Relaxed structures from a DFT study of the intrinsic stacking fault on (111) in a random zinc-blende In0.5Ga0.5P alloy

They can include metastable forms and reference structures, such as a clean host or a free molecule. Learned potentials proposed many of the starting structures, and made any amorphous part.

The alloy (36 Ga, 36 In and 72 P atoms), relaxed in r2SCAN:
144
Lattice="12.0437 -6.9534 0 0 13.9068 0 -2.0073 1.1589 19.694" pbc="T T T"
Ga 10.012 -1.151 0.377
Ga 6.052 -1.118 0.423
Ga 7.977 2.284 0.387
In 0.016 2.389 0.389
Ga 5.999 5.744 0.438
Ga 2.117 5.764 0.429
In 9.925 5.772 0.398
In -0.027 9.24 0.395
In 7.968 9.29 0.38
In 2.085 -1.132 0.486
Ga 4.125 2.324 0.483
In 4.058 9.231 0.462
P 5.913 -1.284 2.835
P 10.018 -1.148 2.753
P 7.94 2.356 2.767
P 2.212 5.87 2.816
P 4.166 2.202 2.871
P 0.001 2.363 2.898
P 6.026 5.777 2.867
P 9.887 5.921 2.943
P 7.851 9.211 2.937
P 0.137 9.421 2.924
P 2.131 -1.197 3.024
P 4.045 9.257 3.018
Ga 6.033 3.473 3.632
In 0.063 6.982 3.621
In 9.944 -3.491 3.743
Ga 4.079 -0.044 3.746
In 7.944 -0.017 3.68
In 2.118 3.477 3.681
In 10 3.508 3.688
Ga 4.123 6.972 3.682
Ga 7.921 6.975 3.735
Ga 2.11 10.452 3.748
In 0.014 0.008 3.769
Ga 5.977 10.416 3.756
P 6.066 3.327 6.018
P 4.188 6.975 6.052
P 8 7.075 6.13
P 2.126 10.523 6.11
P 6.018 -3.449 6.165
P 7.891 -0.105 6.227
P 4.028 -0.022 6.167
P 2.025 3.355 6.207
P 10.045 3.459 6.196
P 0.013 6.936 6.15
P 9.899 -3.516 6.28
P 0 0.179 6.293
Ga 4.06 -2.31 6.932
Ga 5.983 1.131 6.939
In 2.104 8.125 6.946
Ga 6.037 8.187 6.933
Ga 7.973 -2.351 7.003
Ga 2.075 1.139 7.006
In 4.081 4.6 6.964
In 7.999 4.672 6.997
Ga 9.981 8.123 6.982
In 0.03 11.661 7.008
In 9.97 1.091 7.073
In -0.016 4.588 7.059
P 6.011 1.314 9.327
P 10.012 7.982 9.345
P 5.92 8.153 9.334
P 4.003 11.458 9.315
P 8.145 -2.278 9.37
P 2.15 1.214 9.393
P 3.929 4.602 9.499
P 8.088 4.592 9.541
P 2.096 8.056 9.483
P -0.116 11.642 9.528
P 9.912 1.097 9.617
P 0.013 4.779 9.588
In 6.023 -1.121 10.134
In -0.008 2.309 10.244
Ga 4.062 2.357 10.214
Ga 4.006 9.244 10.217
In 2.026 -1.167 10.288
Ga 10.028 -1.166 10.305
Ga 7.971 2.328 10.255
Ga 2.044 5.821 10.278
In 5.995 5.802 10.334
Ga 9.991 5.804 10.292
In 0.003 9.25 10.322
In 8.018 9.252 10.261
P 5.986 -1.212 12.65
P 4.134 2.368 12.598
P 7.901 2.38 12.625
P 2.149 5.863 12.635
P 3.931 9.228 12.627
P 10.029 -1.303 12.679
P 9.978 5.945 12.686
P -0.102 2.248 12.788
P 8.09 9.179 12.816
P 0.072 9.353 12.84
P 1.897 12.693 12.832
P 6.013 5.83 12.881
In 2.024 3.475 13.446
In 8 -0.001 13.535
Ga 6.014 3.505 13.535
In 9.968 3.553 13.517
In 0.038 6.927 13.531
Ga 4.027 7.006 13.521
Ga -0.06 13.896 13.513
Ga 10.004 -3.526 13.562
In 4 0.02 13.558
Ga 8 6.939 13.596
Ga 2.055 10.408 13.57
In 5.992 10.363 13.588
P 9.909 -3.372 15.944
P -0.016 0.019 15.865
P 6.083 3.353 15.94
P 4.008 7.071 15.913
P 2.04 3.485 15.962
P 9.884 3.537 16.049
P 7.855 6.871 15.982
P 2.173 10.382 15.965
P 4.157 -0.076 16.083
P 7.926 -0.061 16.076
P 0.132 7.06 16.055
P 6.016 10.402 16.135
In 0.038 11.56 16.735
Ga 4.064 -2.329 16.836
Ga 7.957 -2.307 16.815
In 2.061 1.128 16.834
Ga 7.919 4.61 16.8
In 4.08 4.679 16.824
Ga 2.098 8.143 16.824
Ga 5.953 8.105 16.784
In 9.944 8.11 16.76
Ga 6.038 1.13 16.886
In 10.014 1.141 16.89
In 0.009 4.667 16.869
P 3.974 -2.153 19.207
P 8.005 -2.203 19.197
P 7.877 4.537 19.197
P 2.053 7.998 19.239
P 5.839 8.06 19.174
P 6.029 1.173 19.305
P 10.024 8.103 19.291
P 0.022 11.584 19.258
P 2.148 1.259 19.374
P 4.037 4.637 19.387
P 0.187 4.66 19.411
P -1.959 7.941 19.425

The alloy (36 Ga, 36 In and 72 P atoms), relaxed in r2SCAN:
144
Lattice="12.0437 -6.9534 0 0 13.9068 0 0 -2.3178 19.6909" pbc="T T T"
Ga 8.046 -4.602 0.378
Ga 12.012 -4.614 0.42
Ga 6.14 -1.165 0.421
Ga 9.954 -1.206 0.39
In 2.036 -1.096 0.406
In 11.926 2.331 0.424
In 2.042 5.746 0.406
In 9.949 5.808 0.412
In 4.111 9.284 0.436
Ga 8.008 2.25 0.45
Ga 4.099 2.273 0.464
In 6.05 5.792 0.452
P 7.91 -4.763 2.804
P 12.023 -4.606 2.787
P 6.175 -1.286 2.825
P 9.921 -1.126 2.769
P 4.202 2.38 2.842
P 2.011 -1.119 2.912
P 8.038 2.284 2.877
P 2.17 5.942 2.933
P 11.892 2.461 2.965
P 9.845 5.733 2.961
P 6.044 5.788 3.011
P 4.145 9.225 2.985
Ga 8.025 -0.014 3.639
In 12.007 0.028 3.65
In 11.95 -6.966 3.741
Ga 6.084 -3.524 3.724
In 9.929 -3.495 3.682
In 4.135 -0.019 3.681
In 2.072 3.512 3.654
Ga 6.126 3.493 3.667
Ga 9.921 3.496 3.756
Ga 7.972 6.946 3.755
Ga 4.126 6.982 3.76
In 2.036 10.43 3.768
P 8.062 -0.152 6.021
P 6.194 3.502 6.042
P 10.003 3.597 6.144
P 4.133 7.052 6.118
P 9.89 -3.581 6.228
P 6.031 -3.499 6.154
P 4.037 -0.127 6.206
P 2.022 3.461 6.175
P 0.007 6.931 6.168
P 8.02 6.987 6.164
P 11.907 -6.993 6.28
P 2.012 10.602 6.292
Ga 7.982 -2.346 6.938
Ga 8.039 4.715 6.931
Ga 6.066 8.126 6.936
Ga 9.979 -5.827 7
Ga 4.083 -2.34 7.006
In 6.084 1.13 6.969
In 10.008 1.186 6.991
Ga 11.992 4.645 6.977
In 4.116 4.653 6.953
In 2.027 8.178 7.008
In 11.971 -2.38 7.069
In 1.995 1.105 7.062
P 8.014 -2.157 9.324
P 12.023 4.507 9.34
P 7.923 4.681 9.331
P 6.007 7.988 9.319
P 10.15 -5.751 9.365
P 4.155 -2.259 9.392
P 5.933 1.129 9.504
P 10.098 1.113 9.538
P 4.104 4.583 9.491
P 1.889 8.162 9.528
P 11.92 -2.376 9.614
P 2.023 1.302 9.593
In 8.028 -4.591 10.126
Ga 6.067 -1.119 10.216
Ga 6.013 5.772 10.223
In 10.026 5.776 10.246
Ga 12.035 -4.64 10.297
In 2 -1.168 10.252
Ga 9.979 -1.152 10.256
Ga 4.052 2.349 10.29
In 8.005 2.328 10.327
Ga 11.999 2.329 10.289
In 2.01 5.772 10.332
In 4.028 9.269 10.287
P 7.991 -4.682 12.638
P 6.141 -1.113 12.6
P 9.915 -1.11 12.626
P 5.942 5.753 12.634
P 12.037 -4.781 12.67
P 4.162 2.388 12.65
P 11.992 2.471 12.684
P 1.906 -1.23 12.797
P 10.099 5.697 12.797
P 3.9 9.226 12.831
P 8.03 2.35 12.873
P 2.087 5.872 12.853
Ga 12.003 -7.001 13.546
In 10.007 -3.495 13.542
In 4.033 -0.003 13.454
Ga 8.028 0.023 13.519
In 11.979 0.078 13.507
In 2.042 3.441 13.545
Ga 6.051 3.528 13.53
Ga 1.944 10.422 13.536
In 6.007 -3.462 13.568
Ga 10.013 3.463 13.589
Ga 4.068 6.949 13.568
In 8.011 6.896 13.565
P 11.901 -6.845 15.923
P 8.1 -0.131 15.917
P 6.043 3.601 15.925
P 1.988 10.455 15.897
P 4.049 0.007 15.972
P 11.887 0.076 16.038
P 9.871 3.405 15.974
P 4.19 6.937 15.959
P 6.17 -3.561 16.096
P 9.929 -3.568 16.087
P 2.126 3.568 16.073
P 8.047 6.945 16.107
Ga 9.916 1.143 16.782
In 6.105 1.188 16.81
Ga 4.108 4.692 16.753
Ga 7.994 4.672 16.776
In 11.942 4.661 16.773
In 2.038 8.079 16.759
Ga 9.976 -5.806 16.876
In 4.082 -2.35 16.856
Ga 8.056 -2.347 16.874
In 11.995 -2.319 16.863
In 1.991 1.155 16.87
Ga 6.112 8.091 16.856
P 4.041 4.635 19.123
P 6.164 -5.703 19.248
P 9.834 1.117 19.175
P 7.992 4.788 19.164
P 12.007 -9.151 19.31
P 10.043 -5.796 19.298
P 8.051 -2.314 19.288
P 2.002 8.101 19.292
P 11.915 -2.421 19.389
P 4.198 -2.292 19.401
P 2.046 0.972 19.411
P 6.053 1.045 19.364

The alloy (36 Ga, 36 In and 72 P atoms), relaxed in r2SCAN:
144
Lattice="12.0437 -6.9534 0 0 13.9068 0 2.0073 1.1589 19.6911" pbc="T T T"
In 6.116 -1.133 0.421
Ga 10.032 -1.123 0.429
Ga 8.142 2.32 0.428
Ga 11.955 2.301 0.402
In 4.056 2.39 0.388
Ga 9.98 5.717 0.43
Ga 2.018 5.829 0.403
Ga 6.103 5.771 0.395
In 4.024 9.196 0.401
In 8.053 9.24 0.409
In 11.948 -4.604 0.471
In 1.899 12.727 0.479
P 9.908 -1.283 2.839
P 8.179 2.194 2.829
P 11.926 2.381 2.779
P 2.019 5.836 2.776
P 6.206 5.869 2.788
P 4.028 2.36 2.898
P 10.022 5.763 2.864
P 4.168 9.41 2.925
P 11.856 -4.682 3.005
P 6.156 -1.203 2.976
P 8.054 9.256 2.981
P 1.862 12.885 3.007
Ga 10.021 3.474 3.646
Ga 8.081 -0.041 3.738
In 11.951 -0.007 3.659
In 1.935 3.478 3.742
In 6.142 3.477 3.666
In 4.097 6.989 3.666
Ga 8.12 6.972 3.657
In 1.975 10.452 3.678
Ga 6.136 10.453 3.734
Ga 9.966 -3.486 3.77
In 4.056 0.007 3.77
Ga 11.917 6.972 3.754
P 10.065 3.328 6.026
P 8.194 6.978 6.034
P 12.004 7.074 6.144
P 6.142 10.527 6.099
P 10.018 -3.444 6.173
P 11.899 -0.103 6.213
P 8.034 -0.018 6.163
P 6.045 3.356 6.196
P 4.036 6.936 6.183
P 2.018 10.404 6.189
P 4.023 0.181 6.293
P 1.875 3.442 6.28
Ga 8.066 -2.303 6.939
Ga 9.99 1.129 6.938
Ga 10.038 8.189 6.932
Ga 11.985 -2.348 6.994
Ga 6.091 1.145 7.012
Ga 1.954 1.171 6.973
In 8.087 4.609 6.97
In 12.013 4.664 6.988
In 6.126 8.135 6.955
In 4.043 11.661 7
In 4.007 4.58 7.068
In 1.933 8.04 7.071
P 8.008 -2.445 9.323
P 1.987 1.03 9.337
P 10.019 1.312 9.328
P 9.922 8.154 9.332
P 12.156 -2.277 9.361
P 6.165 1.217 9.401
P 7.937 4.603 9.505
P 12.099 4.589 9.532
P 6.111 8.056 9.492
P 3.899 11.642 9.52
P 4.033 4.773 9.597
P 1.88 8.047 9.613
In 10.034 -1.123 10.135
In 12.03 -4.658 10.238
Ga 11.984 2.325 10.247
Ga 8.076 2.358 10.226
Ga 8.015 9.249 10.229
In 6.035 -1.164 10.3
In 4.009 2.305 10.26
Ga 2 5.783 10.297
Ga 6.06 5.823 10.296
In 10.007 5.803 10.326
In 4.013 9.251 10.313
Ga 1.96 12.755 10.275
P 8.156 2.372 12.615
P 11.922 2.377 12.612
P 7.945 9.234 12.641
P 10.007 -1.218 12.651
P 2.012 5.642 12.669
P 6.17 5.867 12.657
P 1.952 12.895 12.667
P 12.11 -4.739 12.789
P 5.915 -1.211 12.848
P 3.926 2.241 12.806
P 4.088 9.358 12.829
P 10.03 5.833 12.87
Ga 3.945 -0.024 13.524
In 12.03 -0.007 13.513
Ga 1.972 3.414 13.543
In 6.048 3.48 13.483
Ga 10.048 3.513 13.529
In 4.051 6.938 13.529
Ga 8.053 7.015 13.538
In 1.94 10.508 13.503
In 10.023 -3.554 13.581
In 8.027 0.018 13.572
Ga 12.02 6.931 13.573
Ga 6.06 10.411 13.585
P 3.97 -0.005 15.879
P 10.14 3.367 15.93
P 1.861 3.563 15.918
P 8.049 7.086 15.936
P 11.966 -0.068 16.05
P 6.06 3.496 16.007
P 11.882 6.857 15.955
P 6.172 10.382 15.982
P 1.854 10.492 16.032
P 10.057 -3.526 16.127
P 8.194 -0.082 16.1
P 4.135 7.082 16.053
Ga 8.103 -2.363 16.806
Ga 11.979 -2.302 16.809
In 6.059 1.1 16.796
Ga 10.101 1.146 16.844
In 1.89 1.155 16.772
Ga 11.971 4.628 16.833
In 3.973 4.679 16.819
In 8.143 4.684 16.811
Ga 6.116 8.135 16.832
Ga 10.024 8.09 16.815
In 4.026 11.544 16.796
In 1.972 8.117 16.907
P 8.027 -2.327 19.162
P 12.012 -2.152 19.19
P 10.185 1.267 19.241
P 6.077 7.944 19.243
P 10.057 7.985 19.226
P 5.988 1.143 19.32
P 12.043 4.632 19.261
P 3.967 4.752 19.347
P 13.861 8.072 19.31
P 3.886 11.482 19.339
P 8.226 4.673 19.366
P 2.005 8.12 19.453

The alloy (36 Ga, 36 In and 72 P atoms), relaxed in r2SCAN:
144
Lattice="12.0437 -6.9534 0 0 13.9068 0 0 -2.3178 19.6902" pbc="T T T"
In 9.975 -5.78 0.365
In 4.136 -2.307 0.417
Ga 11.983 -2.272 0.406
Ga 8.048 -2.245 0.361
In 2.038 1.234 0.441
Ga 6.105 1.214 0.433
Ga 9.923 1.17 0.423
Ga 8.006 4.588 0.426
In 11.949 4.566 0.373
Ga 4.068 4.666 0.423
In 2.039 8.041 0.411
In 6.089 8.072 0.419
P 11.985 -2.361 2.762
P 7.892 -2.224 2.783
P 9.899 1.246 2.831
P 6.144 1.273 2.831
P 4.198 4.724 2.83
P 8.054 4.688 2.846
P 9.868 -5.866 2.903
P 4.161 -2.416 2.937
P 11.92 4.488 2.912
P 2.176 8.003 2.941
P 1.996 1.111 2.951
P 6.085 8.129 2.987
Ga 8.008 0.021 3.627
In 12.002 0.012 3.623
Ga 6.13 3.533 3.616
In 9.913 -3.471 3.71
In 4.122 -0.014 3.71
In 2.072 3.54 3.654
Ga 9.935 3.485 3.706
Ga 4.146 6.954 3.712
In 11.949 -7.026 3.761
Ga 6.081 -3.497 3.756
Ga 7.989 6.917 3.751
In 2.039 10.398 3.76
P 8.052 -0.158 6.02
P 6.191 3.516 6.013
P 10.008 3.594 6.116
P 4.145 7.044 6.087
P 6.03 -3.502 6.185
P 4.027 -0.12 6.235
P 2.018 3.502 6.183
P 0.003 6.947 6.15
P 8.026 6.955 6.167
P 11.906 -7.006 6.3
P 9.882 -3.576 6.256
P 2.012 10.612 6.288
Ga 8.042 4.694 6.933
Ga 6.073 8.109 6.931
Ga 9.976 -5.837 7.002
Ga 4.081 -2.338 7.024
Ga 7.976 -2.343 6.964
In 6.081 1.144 6.96
In 9.999 1.188 6.98
Ga 11.989 4.635 6.988
In 4.126 4.662 6.963
In 2.038 8.178 6.981
In 11.96 -2.357 7.078
In 1.984 1.132 7.052
P 8.008 -2.161 9.347
P 12.023 4.498 9.347
P 7.927 4.667 9.333
P 6.011 7.976 9.315
P 10.147 -5.758 9.369
P 4.151 -2.264 9.407
P 5.931 1.13 9.5
P 10.098 1.11 9.527
P 4.109 4.582 9.497
P 1.895 8.159 9.505
P 11.915 -2.373 9.622
P 2.017 1.308 9.586
In 8.026 -4.602 10.14
Ga 6.06 -1.115 10.227
Ga 6.021 5.767 10.226
Ga 12.031 -4.64 10.299
In 1.996 -1.161 10.25
Ga 9.975 -1.148 10.262
Ga 4.048 2.346 10.287
In 8.006 2.318 10.329
Ga 12.004 2.318 10.279
In 2.011 5.776 10.322
In 10.027 5.77 10.252
In 4.032 9.257 10.285
P 6.133 -1.106 12.614
P 9.909 -1.097 12.631
P 4.153 2.392 12.646
P 5.95 5.753 12.636
P 12.035 -4.777 12.673
P 7.994 -4.697 12.656
P 11.998 2.463 12.67
P 1.908 -1.225 12.797
P 10.108 5.692 12.804
P 2.085 5.886 12.841
P 3.911 9.216 12.828
P 8.027 2.349 12.872
In 10.006 -3.483 13.535
In 4.027 0.009 13.474
Ga 8.021 0.028 13.533
In 11.977 0.08 13.518
In 2.036 3.461 13.531
Ga 6.044 3.526 13.519
Ga 1.953 10.417 13.51
Ga 12.009 -6.998 13.556
In 6.012 -3.462 13.568
Ga 10.02 3.449 13.577
Ga 4.071 6.937 13.575
In 8.02 6.875 13.593
P 11.909 -6.844 15.939
P 8.088 -0.125 15.935
P 6.033 3.588 15.908
P 1.999 10.441 15.864
P 4.03 0.026 15.995
P 9.887 3.374 15.959
P 4.193 6.91 15.972
P 6.171 -3.573 16.097
P 9.927 -3.55 16.077
P 11.889 0.076 16.051
P 2.111 3.608 16.056
P 8.062 6.894 16.141
In 11.957 4.639 16.734
In 2.049 8.078 16.748
Ga 9.974 -5.784 16.85
In 4.075 -2.349 16.823
Ga 9.919 1.128 16.807
In 6.094 1.201 16.829
Ga 8.002 4.592 16.776
Ga 4.109 4.662 16.781
Ga 6.121 8.063 16.828
Ga 8.049 -2.344 16.871
In 11.983 -2.307 16.891
In 1.98 1.219 16.868
P 6.195 -5.776 19.191
P 10.029 -5.67 19.242
P 9.857 1.061 19.206
P 8.038 4.44 19.152
P 4.072 4.527 19.162
P 8.011 -2.288 19.276
P 2.051 8.11 19.271
P 0.018 11.597 19.252
P 11.884 -2.32 19.423
P 4.163 -2.207 19.351
P 6.025 1.164 19.388
P 1.997 1.349 19.404

The alloy (36 Ga, 36 In and 72 P atoms), relaxed in r2SCAN:
144
Lattice="12.0437 -6.9534 0 0 13.9068 0 2.0073 1.1589 19.6906" pbc="T T T"
In 4.132 -2.298 0.436
Ga 8.092 -2.255 0.389
Ga 11.957 -2.289 0.435
Ga 6.111 1.171 0.396
Ga 9.919 1.156 0.415
Ga 4.024 4.626 0.375
Ga 8.022 4.59 0.414
In 11.943 4.605 0.416
In 1.995 8.035 0.369
In 6.104 8.076 0.386
In 10.01 8.144 0.411
In 2.017 1.218 0.46
P 11.876 -2.396 2.81
P 8.086 -2.288 2.839
P 6.161 1.077 2.777
P 9.885 1.261 2.817
P 4.009 4.612 2.751
P 8.15 4.757 2.817
P 1.98 8.072 2.887
P 6.219 8.181 2.94
P 1.891 1.021 2.972
P 11.908 4.714 2.972
P 10.045 8.164 2.972
P 4.183 11.485 2.96
In 6.101 3.466 3.624
Ga 9.984 -3.476 3.72
In 4.081 -0.012 3.74
Ga 8.054 -0.02 3.69
In 11.913 -0.017 3.693
In 1.939 3.447 3.708
Ga 9.989 3.497 3.672
In 4.098 6.971 3.691
Ga 8.134 6.988 3.689
In 1.986 10.449 3.697
Ga 6.175 10.449 3.689
Ga 11.949 6.973 3.772
P 10.03 -3.452 6.146
P 8.018 -0.027 6.138
P 10.046 3.319 6.053
P 8.203 6.975 6.067
P 6.168 10.53 6.07
P 11.88 -0.102 6.244
P 6.02 3.351 6.168
P 4.037 6.952 6.21
P 12.025 7.081 6.164
P 2.024 10.427 6.211
P 4.032 0.189 6.272
P 1.877 3.447 6.26
Ga 8.081 -2.307 6.925
Ga 10.051 8.191 6.941
Ga 11.986 -2.353 6.991
Ga 6.09 1.146 7.003
Ga 9.966 1.122 6.952
Ga 1.97 1.181 6.976
In 8.06 4.599 6.975
In 12.003 4.666 6.999
In 6.136 8.148 6.965
In 4.07 11.667 6.988
In 4 4.587 7.067
In 1.924 8.056 7.074
P 8.019 -2.448 9.309
P 1.998 1.033 9.338
P 10.012 1.309 9.34
P 9.932 8.157 9.339
P 12.16 -2.283 9.359
P 6.165 1.22 9.392
P 7.929 4.601 9.509
P 12.101 4.589 9.541
P 6.114 8.067 9.501
P 3.911 11.645 9.51
P 4.03 4.779 9.595
P 1.88 8.056 9.62
In 10.038 -1.13 10.134
In 12.04 -4.659 10.249
Ga 8.069 2.357 10.233
Ga 8.024 9.252 10.232
In 6.047 -1.164 10.284
In 4.013 2.311 10.257
Ga 11.98 2.326 10.259
Ga 1.997 5.789 10.293
Ga 6.055 5.829 10.294
In 10.005 5.801 10.325
In 4.015 9.259 10.325
Ga 1.97 12.755 10.271
P 9.997 -1.228 12.649
P 8.14 2.366 12.62
P 11.915 2.375 12.629
P 7.951 9.229 12.645
P 2.001 5.649 12.665
P 6.161 5.869 12.653
P 1.961 12.891 12.664
P 12.111 -4.743 12.799
P 5.918 -1.215 12.828
P 3.919 2.247 12.799
P 4.092 9.362 12.846
P 10.029 5.823 12.87
Ga 3.96 -0.018 13.507
In 12.012 -0.014 13.52
Ga 1.97 3.427 13.541
In 6.035 3.485 13.479
Ga 10.029 3.503 13.536
In 4.042 6.936 13.534
Ga 8.052 7.003 13.532
In 1.939 10.509 13.518
In 10.025 -3.558 13.594
In 8.02 0.01 13.57
Ga 12.025 6.92 13.57
Ga 6.076 10.416 13.587
P 4.003 0.01 15.857
P 10.103 3.352 15.941
P 1.866 3.583 15.918
P 8.047 7.068 15.925
P 6.038 3.51 16.001
P 11.895 6.846 15.952
P 6.199 10.395 15.99
P 10.066 -3.533 16.143
P 8.174 -0.091 16.098
P 11.933 -0.081 16.057
P 4.121 7.081 16.059
P 1.859 10.501 16.053
In 1.916 1.164 16.715
Ga 8.132 -2.354 16.845
Ga 11.982 -2.312 16.837
In 6.072 1.131 16.817
Ga 11.939 4.603 16.814
In 8.108 4.675 16.84
Ga 6.116 8.142 16.792
Ga 10.024 8.074 16.784
In 4.051 11.564 16.766
Ga 10.062 1.124 16.861
In 3.969 4.686 16.858
In 1.94 8.109 16.877
P 8.212 -2.279 19.212
P 12.041 -2.206 19.227
P 2.019 1.172 19.226
P 11.884 4.535 19.217
P 10.079 7.927 19.162
P 6.069 7.998 19.175
P 10.03 1.166 19.261
P 6.149 1.267 19.343
P 4.043 11.601 19.292
P 13.868 1.126 19.406
P 8.036 4.626 19.4
P 3.963 4.8 19.392

The alloy (36 Ga, 36 In and 72 P atoms), relaxed in r2SCAN:
144
Lattice="12.0437 -6.9534 0 0 13.9068 0 -2.0073 1.1589 19.6948" pbc="T T T"
Ga 8.039 -2.274 0.334
Ga 11.99 -2.282 0.415
Ga 9.936 1.136 0.357
In 2.069 1.215 0.447
Ga 6.048 1.197 0.429
Ga 7.969 4.589 0.417
In 11.998 4.569 0.385
Ga 4.048 4.665 0.422
In 2.041 8.063 0.434
In 6.076 8.077 0.399
In 9.979 8.117 0.364
In 4.118 -2.287 0.486
P 7.877 -2.382 2.74
P 9.981 1.142 2.724
P 5.894 1.248 2.828
P -0.025 4.587 2.779
P 7.915 4.723 2.827
P 4.132 4.769 2.829
P 9.912 7.982 2.902
P 0.153 11.482 2.924
P 4.083 -2.297 3.036
P 2.144 1.069 2.961
P 2.206 8.178 2.977
P 6.048 8.16 2.962
Ga 6.006 3.508 3.619
In 9.999 3.489 3.647
In 0.036 6.985 3.628
In 9.943 -3.517 3.701
In 7.932 -0.017 3.673
In 2.085 3.49 3.675
Ga 4.132 6.993 3.704
Ga 7.952 6.958 3.727
Ga 2.129 10.44 3.735
Ga 6.021 10.421 3.742
Ga 4.07 -0.011 3.778
In 0.019 13.877 3.758
P 6.046 3.328 6.016
P 4.193 6.985 6.078
P 8.018 7.065 6.131
P 2.133 10.533 6.107
P 6.039 -3.459 6.164
P 7.88 -0.109 6.227
P 4.021 -0.015 6.198
P 2.006 3.373 6.209
P 10.042 3.462 6.167
P -0.001 6.962 6.162
P 9.901 -3.519 6.253
P 0.002 0.183 6.287
Ga 4.073 -2.314 6.932
Ga 6.055 8.181 6.942
Ga 7.984 -2.354 7.001
Ga 5.978 1.136 6.95
Ga 2.067 1.154 7.013
In 4.068 4.605 6.974
In 7.993 4.661 6.99
In 2.102 8.138 6.955
Ga 9.988 8.125 6.98
In 0.026 11.661 6.996
In 9.95 1.105 7.074
In -0.033 4.606 7.057
P 6.009 1.316 9.339
P 10.017 7.987 9.342
P 5.928 8.152 9.34
P 4.01 11.455 9.315
P 8.15 -2.28 9.366
P 2.145 1.222 9.4
P 3.924 4.602 9.508
P 8.089 4.588 9.535
P 2.096 8.062 9.493
P -0.115 11.642 9.515
P 9.908 1.104 9.619
P 0.008 4.786 9.588
In 6.028 -1.125 10.134
Ga 4.059 2.358 10.229
Ga 4.013 9.244 10.222
In 2.028 -1.167 10.276
Ga 10.025 -1.16 10.304
In -0.009 2.318 10.252
Ga 7.971 2.329 10.268
Ga 2.041 5.825 10.284
In 5.998 5.799 10.332
Ga 9.993 5.804 10.277
In 0 9.256 10.325
In 8.024 9.252 10.262
P 5.996 -1.226 12.65
P 4.133 2.366 12.616
P 7.905 2.375 12.638
P 2.15 5.865 12.641
P 3.943 9.225 12.633
P 10.028 -1.302 12.677
P 9.987 5.939 12.668
P -0.098 2.25 12.795
P 8.1 9.168 12.814
P 0.074 9.359 12.844
P 1.904 12.69 12.82
P 6.021 5.823 12.878
In 7.999 -0.009 13.546
In 2.022 3.482 13.467
Ga 6.018 3.504 13.544
In 9.969 3.558 13.526
In 0.033 6.932 13.526
Ga 4.036 7.001 13.523
Ga -0.057 13.89 13.5
Ga 10.003 -3.524 13.558
In 4.01 0.006 13.555
Ga 8.013 6.924 13.585
Ga 2.064 10.41 13.566
In 6.009 10.352 13.6
P -0.02 13.914 15.849
P 9.899 -3.367 15.939
P 4.021 7.064 15.914
P 6.084 3.357 15.95
P 2.017 3.5 15.987
P 7.879 6.855 15.968
P 0.109 7.074 16.048
P 2.183 10.382 15.961
P 4.163 -0.1 16.082
P 7.915 -0.068 16.089
P 9.88 3.555 16.062
P 6.045 10.378 16.151
In 9.952 8.119 16.743
In 0.048 11.554 16.738
Ga 4.094 -2.362 16.832
In 2.061 1.114 16.786
Ga 7.915 4.615 16.834
In 4.078 4.673 16.83
Ga 2.094 8.139 16.784
Ga 5.991 8.073 16.777
Ga 7.967 -2.307 16.853
Ga 6.027 1.132 16.879
In 9.99 1.163 16.881
In -0.03 4.687 16.871
P 4.15 -2.291 19.197
P 8.027 -2.203 19.244
P 7.86 4.549 19.241
P 6.025 7.919 19.151
P 2.048 8.002 19.167
P 10.066 -5.784 19.263
P 2.144 1.242 19.304
P 5.978 1.178 19.284
P 0.07 11.588 19.258
P 9.905 1.14 19.409
P 3.993 4.628 19.387
P -0.014 4.805 19.409
